Relaxed structures from a DFT study of these cases:
- solid AsF5; molecular crystal, 2 formula units per primitive cell
- gaseous AsF5; 2 formula units per primitive cell

They can include metastable forms, forms that only their symmetry keeps from distorting, and reference structures, such as a clean host or a free molecule. Many lattices were held, and may come from another functional.

The crystal (AsF5), relaxed in rev-vdW-DF2 with the lattice free:
{"group": "P6_3/mmc", "cell": {"a": 5.767, "c": 6.363}, "sites": [["As", "2c", "1/3", "2/3", 0.25], ["F", "4f", "1/3", "2/3", 0.5252], ["F", "6h", 0.1618, 0.3236, 0.25]]}

A free molecule (1 As and 5 F atoms), relaxed in rev-vdW-DF2:
6
pbc="F F F"
F -1.004 -0.883 1.113
F 1.004 0.883 -1.113
F 0.198 -1.421 -0.949
F -1.303 1.075 -0.323
F 1.105 0.346 1.271
As 0 0 0
